Relaxed structures from a DFT study of Al on Mo's site paired with one Mo vacancy in Al5Mo (R-3c)

They can include metastable forms and reference structures, such as a clean host or a free molecule. Learned potentials proposed many of the starting structures, and made any amorphous part.

A periodic cell (Al161Mo30), relaxed in r2SCAN:
191
Lattice="9.8071 5.6621 8.7374 -9.8071 5.6621 8.7374 0 -11.3243 8.7374" pbc="T T T"
Al -1.587 -0.07 2.203
Al 0.788 1.397 2.199
Al -0.002 -2.849 4.296
Al -2.447 1.395 4.326
Al 2.455 1.419 4.317
Mo -2.449 -1.416 4.372
Al 0.005 -0.005 4.443
Mo -4.901 2.84 4.384
Mo -0.006 2.834 4.374
Al -0.804 -4.288 6.543
Al 1.613 -2.802 6.532
Al -0.837 -1.471 6.542
Al -3.283 -2.78 6.553
Al 4.053 -1.457 6.556
Al -3.194 -0.023 6.584
Al 1.677 -0.005 6.557
Al -5.731 1.445 6.565
Al -0.839 1.473 6.555
Al 4.055 1.463 6.557
Al -3.299 2.771 6.569
Al 1.598 2.798 6.556
Al 6.509 2.787 6.551
Al -5.673 4.236 6.572
Al 4.126 4.244 6.558
Mo 0.044 -2.844 8.65
Mo 0.002 -11.315 8.737
Al 0.064 -8.529 8.652
Mo 2.429 -7.08 8.735
Al 2.44 -4.237 8.676
Mo 4.896 -2.836 8.732
Al -4.865 -0.026 8.686
Al -0.016 -0.009 8.669
Al 4.893 -0.004 8.678
Mo -7.343 1.412 8.739
Mo -2.449 1.44 8.733
Mo 2.443 1.421 8.735
Mo 7.355 1.422 8.731
Al -7.356 4.25 8.682
Al 2.454 4.247 8.689
Al 7.359 4.239 8.679
Al -2.45 4.251 8.701
Al 0.053 -5.618 8.78
Al -2.384 -4.12 8.779
Al 2.427 -1.417 8.808
Al -4.896 2.829 8.81
Al -0.005 2.843 8.802
Al 4.901 2.837 8.801
Mo -4.901 5.662 8.755
Mo 0.015 5.671 8.764
Al -2.372 -1.457 8.876
Al -1.592 -8.473 10.919
Al 3.285 -8.442 10.919
Al -4.046 -7.085 10.937
Al 0.792 -7.135 10.895
Al -1.678 -5.638 10.906
Al 3.146 -5.646 10.915
Al -4.02 -4.244 10.889
Al 5.732 -4.199 10.919
Al 0.709 -4.133 10.928
Al 3.257 -2.872 10.919
Al -4.081 -1.463 10.927
Al 0.607 -1.476 10.9
Al 5.662 -1.422 10.917
Al -6.483 0.027 10.915
Al 3.276 0.032 10.911
Al -1.631 0.062 10.92
Al 0.829 1.349 10.916
Al -4.061 1.365 10.926
Al 5.739 1.367 10.912
Al -6.585 2.828 10.922
Al -1.688 2.835 10.923
Al 3.213 2.824 10.925
Al 8.118 2.822 10.922
Al -8.96 4.281 10.922
Al -4.057 4.294 10.932
Al 0.849 4.29 10.931
Al 5.756 4.31 10.922
Al -6.507 5.62 10.929
Al -1.608 5.623 10.933
Al 3.312 5.628 10.93
Al 0.77 7.08 10.941
Al 4.88 -5.664 13.023
Al -7.352 -1.411 13.03
Al -2.42 -1.387 13.005
Al 2.446 -1.412 13.022
Al -4.906 2.832 13.048
Al 0.001 2.825 13.042
Al 4.91 2.838 13.033
Al -2.452 7.08 13.05
Mo 4.894 -8.485 13.111
Al -4.95 -5.697 13.055
Al 0.04 -5.689 13.05
Mo -7.324 -4.251 13.092
Mo 2.425 -4.254 13.105
Al -2.423 -4.221 13.067
Mo 7.347 -4.247 13.095
Al 4.885 -2.83 13.144
Al 7.35 -1.41 13.064
Mo -4.908 -0.005 13.116
Mo -0.009 -0.018 13.113
Mo 4.898 0.006 13.088
Al 7.351 1.421 13.147
Mo -7.352 4.248 13.104
Mo -2.451 4.243 13.115
Mo 2.46 4.25 13.107
Al 2.461 7.077 13.057
Al -2.451 -7.143 13.15
Al 2.439 -7.081 13.16
Al -4.936 -2.785 13.17
Al 0.044 -2.795 13.192
Al -7.348 1.409 13.154
Al -2.456 1.421 13.168
Al 2.444 1.41 13.157
Al -4.904 5.665 13.17
Al 0.004 5.662 13.172
Al 4.926 5.675 13.174
Al -0.791 -7.037 15.292
Al -8.19 -5.601 15.286
Al -3.292 -5.614 15.308
Al 1.617 -5.625 15.304
Al 6.502 -5.636 15.268
Al -5.692 -4.288 15.279
Al -0.827 -4.29 15.327
Al 4.057 -4.31 15.263
Al 8.952 -4.252 15.284
Al -8.069 -2.829 15.261
Al -3.217 -2.817 15.315
Al 1.732 -2.828 15.306
Al 6.582 -2.832 15.26
Al -0.859 -1.405 15.301
Al 4.112 -1.364 15.289
Al 8.979 -1.368 15.257
Al -5.754 -1.346 15.311
Al 1.617 -0.058 15.286
Al -8.189 -0.026 15.274
Al -3.299 -0.04 15.294
Al 6.513 -0.001 15.282
Al -5.681 1.419 15.286
Al -0.77 1.402 15.29
Al 4.126 1.435 15.264
Al -3.301 2.873 15.293
Al 1.611 2.876 15.282
Al -0.842 4.196 15.29
Al 4.076 4.211 15.291
Al -3.218 5.661 15.293
Al 1.695 5.661 15.292
Al -0.842 7.127 15.291
Al 1.614 8.448 15.298
Al 4.859 -2.861 17.401
Al -4.909 -2.819 17.433
Al 0.014 -2.827 17.438
Al -2.457 1.415 17.418
Al 2.447 1.416 17.4
Al 0.003 5.66 17.409
Mo 4.916 -5.646 17.474
Al -7.332 -4.25 17.528
Al 7.365 -4.308 17.534
Al -2.449 -4.243 17.518
Mo -2.459 -1.409 17.49
Mo 2.468 -1.417 17.478
Al 7.367 -1.416 17.453
Al -0.002 -0.009 17.538
Al 4.86 0.03 17.521
Mo 0.006 2.821 17.466
Mo 4.919 2.809 17.465
Al -2.455 4.244 17.533
Al 2.465 4.245 17.528
Al 0.003 8.494 17.534
Al 2.453 -4.25 17.551
Al -4.923 0.007 17.553
Al 3.309 2.779 19.638
Al 0.773 4.241 19.642
Al 0.853 7.025 19.65
Al -4.134 -4.235 19.664
Al 5.706 -4.192 19.655
Al -1.608 -2.788 19.663
Al 3.293 -2.775 19.679
Al -4.07 -1.453 19.663
Al 0.834 -1.455 19.66
Al -1.691 0.004 19.661
Al 3.18 0 19.651
Al 0.839 1.459 19.659
Al -1.612 2.792 19.658
Al -1.613 5.702 19.651
Al 0 0.014 21.783
Mo 0.012 5.649 21.816
Mo 0.007 -2.82 21.855
Al -2.453 -1.414 21.897
Al 2.446 -1.415 21.913
Al 0.013 2.829 21.885
Al -0.765 -1.4 24.028

A periodic cell (Al161Mo30), relaxed in r2SCAN:
191
Lattice="9.8071 5.6621 8.7374 -9.8071 5.6621 8.7374 0 -11.3243 8.7374" pbc="T T T"
Al -1.592 -0.056 2.189
Al 0.781 1.385 2.213
Al -0.027 -2.86 4.304
Al -2.456 1.388 4.331
Al 2.447 1.405 4.322
Mo 2.445 -1.428 4.372
Mo 0 2.818 4.388
Al -0.014 -0.04 4.46
Al -1.005 -1.601 6.539
Al -3.253 -0.143 6.539
Al 4.127 4.244 6.549
Al -0.783 -4.327 6.551
Al 1.568 -2.797 6.552
Al 4.043 -1.462 6.56
Al 1.664 -0.013 6.554
Al -0.863 1.415 6.56
Al 4.052 1.456 6.555
Al -3.299 2.735 6.555
Al 1.597 2.777 6.56
Al -0.772 4.233 6.564
Al -2.451 -4.17 8.62
Mo -0.004 -11.306 8.736
Al 0.057 -8.528 8.676
Mo 2.427 -7.075 8.742
Al 2.446 -4.24 8.675
Mo -0.035 -2.847 8.747
Mo 4.899 -2.831 8.733
Al -0.012 -0.028 8.653
Al 4.904 0.003 8.678
Al -4.918 0.06 8.664
Mo -2.467 1.389 8.748
Mo 2.449 1.413 8.736
Al -7.356 4.247 8.676
Al -2.458 4.233 8.676
Al 2.454 4.245 8.677
Al 7.353 4.242 8.665
Mo -4.908 5.657 8.75
Mo 0.003 5.664 8.744
Al -2.424 -7.115 8.752
Al 0.036 -5.64 8.805
Al -2.431 -1.393 8.823
Al 2.439 -1.421 8.798
Al -4.905 2.835 8.795
Al -0.004 2.815 8.798
Al 4.901 2.833 8.797
Al 3.278 -8.448 10.927
Al 0.797 -7.126 10.928
Al -1.679 -5.662 10.948
Al 3.195 -5.662 10.919
Al -4.038 -4.24 10.93
Al 0.835 -4.179 10.943
Al -6.482 -2.891 10.92
Al -1.649 -2.862 10.948
Al 3.299 -2.872 10.92
Al 0.757 -1.414 10.921
Al 5.677 -1.407 10.919
Al -6.488 0.002 10.915
Al 3.298 0.045 10.912
Al -1.598 0.059 10.943
Al -8.952 1.362 10.916
Al -4.057 1.382 10.941
Al 0.854 1.371 10.919
Al 5.746 1.395 10.926
Al -6.587 2.816 10.921
Al -1.68 2.832 10.92
Al 3.247 2.831 10.939
Al 8.126 2.825 10.912
Al -8.97 4.27 10.925
Al -4.061 4.291 10.928
Al 0.85 4.288 10.911
Al 5.739 4.303 10.905
Al -6.514 5.608 10.929
Al -1.61 5.615 10.918
Al 3.303 5.638 10.91
Al -4.143 7.078 10.925
Al -1.596 -8.483 10.958
Al -4.043 -7.144 10.958
Al -4.136 -1.418 10.954
Al 8.179 0.072 10.951
Al 4.893 -5.661 13.026
Al -7.344 -1.421 13.044
Al 2.461 -1.412 13.031
Al 0.013 2.833 13.038
Mo 7.373 4.28 13.029
Al -2.451 7.08 13.041
Al 2.451 7.088 13.035
Mo -4.909 -8.486 13.112
Mo 4.896 -8.491 13.104
Al -4.895 -5.666 13.075
Al -0.002 -5.664 13.069
Mo -2.444 -4.256 13.133
Mo -7.35 -4.242 13.109
Mo 2.445 -4.245 13.102
Al -4.895 -2.843 13.145
Al 4.903 -2.828 13.145
Al -2.449 -1.408 13.076
Al 7.356 -1.376 13.069
Mo -9.781 -0.015 13.087
Mo -4.894 0.007 13.127
Mo 0.001 0.001 13.105
Mo 4.904 0.015 13.092
Al 2.46 1.428 13.147
Al -4.908 2.832 13.056
Al 4.98 2.866 13.116
Mo -2.448 4.245 13.107
Mo 2.436 4.275 13.076
Al 4.917 5.676 13.145
Al -2.45 -7.096 13.17
Al 2.434 -7.081 13.169
Al -0.007 -2.828 13.185
Al -7.351 1.409 13.161
Al -2.445 1.419 13.185
Al 7.327 1.513 13.231
Al -4.907 5.658 13.171
Al -0.001 5.668 13.156
Al 4.16 1.465 15.238
Al 4.074 4.21 15.241
Al -5.666 -7.074 15.293
Al -8.205 -5.6 15.291
Al -3.289 -5.633 15.304
Al 1.601 -5.62 15.29
Al 6.504 -5.63 15.262
Al -5.732 -4.293 15.29
Al -0.843 -4.294 15.303
Al 4.051 -4.303 15.263
Al 8.944 -4.241 15.291
Al -8.096 -2.828 15.272
Al -3.219 -2.832 15.3
Al 1.698 -2.823 15.289
Al 6.587 -2.82 15.264
Al -5.736 -1.382 15.296
Al -0.842 -1.368 15.292
Al 4.108 -1.371 15.276
Al 8.977 -1.383 15.269
Al 1.625 -0.053 15.262
Al -8.175 -0.047 15.269
Al -3.293 -0.04 15.306
Al 6.504 -0.003 15.287
Al -5.673 1.417 15.293
Al -0.743 1.42 15.291
Al -3.295 2.881 15.296
Al 1.657 2.883 15.28
Al -0.827 4.201 15.286
Al -3.215 5.662 15.29
Al 1.683 5.678 15.269
Al -0.843 7.132 15.282
Al 4.046 7.131 15.266
Al -3.301 8.447 15.281
Al 1.61 8.461 15.286
Al 4.868 -2.857 17.406
Al -4.906 -2.832 17.42
Al 0.008 -2.823 17.412
Al -2.443 1.425 17.414
Al 2.42 1.396 17.401
Al 4.906 2.882 17.388
Al -0.013 5.672 17.415
Mo 4.91 -5.638 17.457
Al -7.345 -4.251 17.535
Al 7.358 -4.302 17.526
Al -2.452 -4.248 17.538
Al 2.448 -4.24 17.531
Mo -2.446 -1.411 17.482
Mo 2.48 -1.397 17.471
Al -4.91 0.001 17.539
Al 0.005 0.003 17.528
Al 4.895 -0.015 17.547
Mo 0.018 2.833 17.469
Al -2.444 4.258 17.539
Al 2.401 4.282 17.528
Mo -2.449 7.084 17.466
Mo 2.454 7.072 17.469
Al 0.001 8.497 17.532
Al 0.767 -4.243 19.657
Al 5.7 -4.227 19.66
Al -1.602 -2.781 19.654
Al 3.287 -2.771 19.669
Al -4.063 -1.46 19.656
Al 0.851 -1.438 19.655
Al -1.685 0.01 19.657
Al 3.236 0.036 19.667
Al -4.059 1.466 19.65
Al 0.834 1.466 19.669
Al -1.613 2.81 19.661
Al 0.75 4.247 19.663
Mo 0.003 -2.818 21.837
Al -0.004 0.015 21.785
Mo -2.457 1.421 21.829
Al -2.45 -1.413 21.892
Al 2.456 -1.396 21.912
Al 0.011 2.832 21.892
Al -0.767 -1.397 24.022

A periodic cell (Al161Mo30), relaxed in r2SCAN:
191
Lattice="9.8071 5.6621 8.7374 -9.8071 5.6621 8.7374 0 -11.3243 8.7374" pbc="T T T"
Al -1.596 -0.062 2.203
Al 0.775 1.403 2.2
Al -0.004 -2.849 4.294
Al -2.458 1.395 4.328
Al 2.451 1.411 4.315
Mo 2.447 -1.425 4.373
Al -0.001 -0.011 4.437
Mo -4.905 2.815 4.383
Mo -0.007 2.814 4.388
Al -0.785 -4.29 6.548
Al -0.841 -1.476 6.543
Al 1.599 -2.808 6.557
Al 4.051 -1.465 6.558
Al -3.246 -0.029 6.555
Al 1.682 -0.006 6.554
Al -0.853 1.443 6.564
Al 4.059 1.461 6.553
Al -3.289 2.776 6.559
Al 1.6 2.783 6.557
Al -0.778 4.25 6.557
Mo -0.004 -11.307 8.738
Al 0.049 -8.517 8.675
Mo 2.428 -7.078 8.735
Al -2.454 -4.23 8.662
Al 2.439 -4.249 8.679
Mo -0.034 -2.844 8.738
Mo 4.898 -2.834 8.732
Al -0.002 -0.009 8.682
Al 4.902 -0.004 8.673
Al -4.912 0.066 8.681
Mo -7.352 1.415 8.732
Mo -2.459 1.398 8.749
Mo 2.448 1.409 8.731
Al -7.346 4.25 8.666
Al -2.449 4.241 8.681
Al 2.454 4.248 8.673
Al 7.358 4.242 8.674
Mo -4.905 5.661 8.744
Mo 0.009 5.66 8.747
Al -2.436 -7.104 8.767
Al 0.014 -5.637 8.82
Al -4.899 -2.819 8.781
Al -2.425 -1.388 8.813
Al 2.434 -1.424 8.804
Al -4.903 2.846 8.795
Al -0.001 2.825 8.8
Al 4.904 2.836 8.792
Al 3.272 -8.442 10.922
Al 0.776 -7.111 10.927
Al 3.186 -5.664 10.917
Al 0.805 -4.186 10.943
Al -6.46 -2.899 10.945
Al -1.751 -2.914 10.948
Al 3.289 -2.881 10.919
Al 0.724 -1.434 10.928
Al 5.673 -1.419 10.915
Al -6.488 0.002 10.92
Al 3.289 0.035 10.91
Al 8.193 0.041 10.92
Al -8.953 1.355 10.917
Al -4.052 1.377 10.944
Al 0.847 1.365 10.921
Al 5.744 1.376 10.907
Al -6.584 2.816 10.923
Al -1.677 2.828 10.927
Al 3.224 2.826 10.914
Al 8.122 2.823 10.913
Al -8.961 4.282 10.918
Al -4.057 4.292 10.929
Al 0.85 4.29 10.918
Al 5.749 4.299 10.912
Al -6.513 5.613 10.925
Al -1.607 5.614 10.923
Al 3.306 5.631 10.91
Al -1.614 -8.463 10.96
Al -1.843 -5.595 10.967
Al -4.143 -1.439 10.953
Al -1.612 0.053 10.952
Al 4.891 -5.663 13.026
Al -4.822 -5.591 12.974
Al -7.332 -1.425 13.043
Al 2.453 -1.424 13.029
Al 0.018 2.832 13.046
Al 4.901 2.839 13.049
Al -2.449 7.081 13.043
Al 2.453 7.081 13.04
Mo 4.897 -8.491 13.102
Al -0.022 -5.661 13.052
Mo 2.447 -4.25 13.101
Mo -7.33 -4.25 13.097
Al -4.831 -2.889 13.077
Al 4.896 -2.833 13.149
Al -2.447 -1.42 13.066
Al 7.352 -1.407 13.065
Mo -4.893 0.02 13.126
Mo 0.007 0.006 13.112
Mo 4.898 0 13.079
Al 2.451 1.408 13.145
Al 7.353 1.417 13.131
Al -4.904 2.832 13.055
Mo -2.443 4.246 13.11
Mo 7.359 4.236 13.095
Mo 2.456 4.261 13.085
Al 4.908 5.674 13.146
Al -2.467 -7.073 13.16
Al 2.426 -7.078 13.163
Mo -2.397 -4.244 13.2
Al -0.013 -2.83 13.179
Al -7.35 1.406 13.164
Al -2.441 1.417 13.184
Al -4.904 5.659 13.17
Al 0 5.666 13.16
Al 6.492 2.894 15.249
Al 4.127 -7.077 15.282
Al -5.649 -7.042 15.259
Al -8.198 -5.6 15.285
Al -3.281 -5.626 15.308
Al 1.6 -5.623 15.283
Al 6.506 -5.629 15.267
Al -5.718 -4.284 15.272
Al -0.828 -4.285 15.315
Al 4.048 -4.303 15.267
Al 8.948 -4.24 15.292
Al -8.097 -2.834 15.269
Al -3.223 -2.824 15.307
Al 1.692 -2.83 15.287
Al 6.587 -2.829 15.27
Al -5.729 -1.404 15.267
Al -0.847 -1.38 15.291
Al 4.105 -1.369 15.294
Al 8.962 -1.364 15.278
Al -8.177 -0.055 15.271
Al 1.613 -0.071 15.27
Al -3.29 -0.041 15.302
Al 6.494 -0.003 15.274
Al -5.672 1.407 15.296
Al -0.743 1.416 15.294
Al 4.131 1.425 15.254
Al -3.294 2.876 15.294
Al 1.656 2.873 15.287
Al -0.827 4.198 15.292
Al 4.056 4.22 15.27
Al -3.21 5.661 15.289
Al 1.676 5.681 15.275
Al -0.838 7.133 15.284
Al 4.049 7.147 15.277
Al -3.297 8.449 15.282
Al 1.617 8.47 15.282
Al 4.859 -2.856 17.408
Al -4.91 -2.831 17.413
Al 0.011 -2.82 17.414
Al -2.444 1.419 17.413
Al 2.432 1.374 17.408
Al -0.004 5.667 17.418
Mo 4.914 -5.642 17.46
Al 7.365 -4.298 17.539
Al -7.344 -4.249 17.528
Al -2.449 -4.243 17.548
Al 2.444 -4.249 17.527
Mo -2.447 -1.407 17.486
Mo 2.461 -1.416 17.461
Al -4.914 -0.006 17.535
Al 0.005 -0.002 17.533
Mo 0.038 2.829 17.472
Al -2.446 4.247 17.532
Al 2.41 4.283 17.54
Mo -2.445 7.081 17.46
Al 0.006 8.497 17.53
Al 4.918 0.018 17.606
Al -4.063 1.459 19.649
Al -4.145 -4.243 19.661
Al 0.767 -4.242 19.658
Al 5.7 -4.22 19.659
Al -1.599 -2.779 19.657
Al 3.274 -2.793 19.669
Al -4.064 -1.46 19.656
Al 5.722 -1.485 19.687
Al 0.858 -1.438 19.659
Al -1.682 0.007 19.66
Al 3.238 0.014 19.665
Al 0.844 1.461 19.675
Al -1.605 2.798 19.656
Al 0.763 4.243 19.679
Mo 0.009 -2.821 21.838
Al 0.004 0.012 21.786
Mo -2.456 1.415 21.828
Mo 0 5.661 21.84
Al -2.448 -1.414 21.895
Al 2.483 -1.39 21.906
Al 0.012 2.833 21.902
Al -0.763 -1.395 24.023

A periodic cell (Al161Mo30), relaxed in r2SCAN:
191
Lattice="9.8071 5.6621 8.7374 -9.8071 5.6621 8.7374 0 -11.3243 8.7374" pbc="T T T"
Al -1.588 -0.067 2.199
Al 0.778 1.404 2.199
Al -0.007 -2.845 4.298
Al -2.455 1.398 4.326
Al 2.451 1.419 4.311
Al -0.001 -0.003 4.44
Al -0.807 -4.285 6.549
Al 1.598 -2.8 6.539
Al -0.851 -1.474 6.544
Al -3.221 -0.003 6.55
Al 1.685 0 6.547
Al -5.746 1.443 6.565
Al -0.851 1.474 6.555
Al 4.056 1.463 6.551
Al -3.309 2.753 6.581
Al 1.595 2.799 6.554
Al 4.128 4.246 6.553
Al -7.338 4.247 8.649
Mo 0.001 -11.31 8.736
Al 0.051 -8.525 8.66
Mo 2.427 -7.068 8.738
Al -2.469 -4.19 8.697
Al 2.44 -4.242 8.676
Mo -0.004 -2.834 8.717
Mo 4.891 -2.838 8.727
Al -4.895 -0.02 8.676
Al 0.002 0.002 8.659
Al 4.903 -0.002 8.669
Mo -2.447 1.403 8.746
Mo 2.449 1.419 8.73
Al -2.453 4.236 8.695
Al 2.458 4.25 8.688
Al 7.361 4.238 8.674
Mo -4.904 5.657 8.74
Al -2.473 -7.076 8.766
Al 0.033 -5.631 8.782
Al -2.45 -1.404 8.775
Al 2.454 -1.418 8.783
Al -4.909 2.823 8.802
Al -0.004 2.842 8.799
Al 4.905 2.838 8.796
Mo 0.018 5.669 8.764
Al -1.621 -8.464 10.941
Al 3.282 -8.447 10.911
Al 0.793 -7.137 10.898
Al 3.177 -5.66 10.919
Al -1.686 -5.649 10.934
Al -4.082 -4.254 10.942
Al 0.796 -4.182 10.938
Al 5.74 -4.204 10.914
Al 3.284 -2.875 10.922
Al -1.595 -2.841 10.909
Al -4.114 -1.482 10.919
Al 0.79 -1.399 10.901
Al 5.672 -1.422 10.914
Al -6.503 0.022 10.914
Al 3.297 0.045 10.908
Al -1.588 0.061 10.902
Al -4.058 1.342 10.92
Al 0.844 1.379 10.917
Al 5.747 1.374 10.909
Al -6.59 2.824 10.914
Al -1.688 2.834 10.92
Al 3.22 2.833 10.919
Al 8.122 2.823 10.914
Al -8.959 4.283 10.914
Al -4.061 4.285 10.921
Al 0.849 4.296 10.929
Al 5.755 4.311 10.916
Al -6.514 5.617 10.918
Al -1.608 5.62 10.927
Al 3.311 5.639 10.931
Al 0.778 7.085 10.939
Al -4.092 -7.024 11.064
Al 4.889 -5.663 13.026
Al -7.358 -1.419 13.03
Al -2.446 -1.359 13.047
Al -4.903 2.819 13.038
Al 0 2.826 13.045
Al 4.904 2.841 13.028
Al -2.449 7.082 13.044
Mo -0.023 -8.47 13.115
Mo 4.89 -8.488 13.102
Al 0.043 -5.686 13.066
Al -2.438 -4.241 13.128
Mo 2.424 -4.248 13.107
Mo 7.339 -4.247 13.095
Al 2.475 -1.41 13.051
Al 7.352 -1.414 13.065
Mo -4.886 -0.042 13.103
Mo -0.004 -0.019 13.106
Mo 4.896 0.003 13.083
Al 7.351 1.419 13.14
Mo -7.356 4.242 13.1
Mo -2.454 4.239 13.108
Mo 2.451 4.242 13.104
Mo 7.361 4.243 13.097
Al 2.458 7.083 13.054
Mo 4.911 8.41 13.128
Al -2.514 -7.12 13.195
Al 2.438 -7.08 13.162
Al -4.966 -2.874 13.16
Al 0.066 -2.792 13.185
Al 4.896 -2.832 13.15
Al -7.352 1.406 13.151
Al -2.451 1.416 13.165
Al 2.448 1.411 13.16
Al -4.905 5.662 13.166
Al 0.003 5.665 13.169
Al 4.914 5.674 13.164
Al -5.631 -7.051 15.235
Al -5.7 -4.326 15.227
Al -0.798 -7.039 15.301
Al -8.193 -5.598 15.278
Al -3.277 -5.641 15.326
Al 1.626 -5.621 15.313
Al 6.505 -5.633 15.27
Al -0.815 -4.282 15.336
Al 4.062 -4.303 15.272
Al 8.955 -4.253 15.281
Al -8.086 -2.821 15.274
Al -3.225 -2.833 15.315
Al 1.738 -2.828 15.322
Al 6.585 -2.834 15.276
Al -5.753 -1.37 15.3
Al -0.857 -1.411 15.299
Al 4.119 -1.364 15.305
Al 8.965 -1.366 15.264
Al 1.615 -0.059 15.297
Al -8.195 -0.037 15.274
Al -3.305 -0.032 15.312
Al 6.506 -0.028 15.267
Al -5.678 1.407 15.281
Al -0.766 1.395 15.291
Al 4.128 1.431 15.27
Al -3.297 2.873 15.291
Al 1.614 2.868 15.288
Al 6.503 2.888 15.265
Al -5.748 4.195 15.28
Al -0.84 4.195 15.286
Al 4.065 4.211 15.283
Al -3.211 5.663 15.284
Al 1.686 5.66 15.291
Al -0.835 7.133 15.289
Al -3.296 8.449 15.281
Al 1.629 8.46 15.28
Al -4.92 -2.842 17.409
Al 0.022 -2.82 17.441
Al 4.863 -2.844 17.423
Al -2.452 1.416 17.421
Al 2.452 1.398 17.419
Al -0.001 5.66 17.408
Mo 4.916 -5.645 17.472
Al -7.335 -4.25 17.521
Al 7.367 -4.309 17.536
Al -2.445 -4.246 17.524
Mo -2.458 -1.415 17.487
Mo 2.475 -1.407 17.495
Al -4.921 -0.005 17.546
Al -0.001 -0.015 17.541
Mo 0.002 2.82 17.462
Mo 4.906 2.822 17.455
Al -2.453 4.243 17.529
Al 2.455 4.24 17.53
Mo -2.455 7.081 17.462
Mo 2.453 7.073 17.473
Al 0.009 8.498 17.527
Al 2.461 -4.243 17.558
Al 4.847 0.034 17.551
Al 3.287 2.759 19.643
Al 0.772 4.239 19.644
Al -1.613 5.701 19.647
Al 0.845 7.027 19.647
Al -4.133 -4.24 19.654
Al 5.709 -4.195 19.653
Al -1.596 -2.783 19.662
Al 3.308 -2.762 19.697
Al -4.066 -1.462 19.656
Al 0.868 -1.44 19.677
Al -1.687 0.002 19.659
Al 0.833 1.448 19.653
Al -1.609 2.791 19.658
Al 3.263 0.004 19.759
Al 0.002 0.015 21.782
Mo 2.394 1.464 21.841
Mo 0.007 5.661 21.818
Mo 0.012 -2.817 21.851
Al -2.449 -1.413 21.895
Al 2.531 -1.365 21.923
Al 0.009 2.833 21.884
Al -0.759 -1.398 24.025
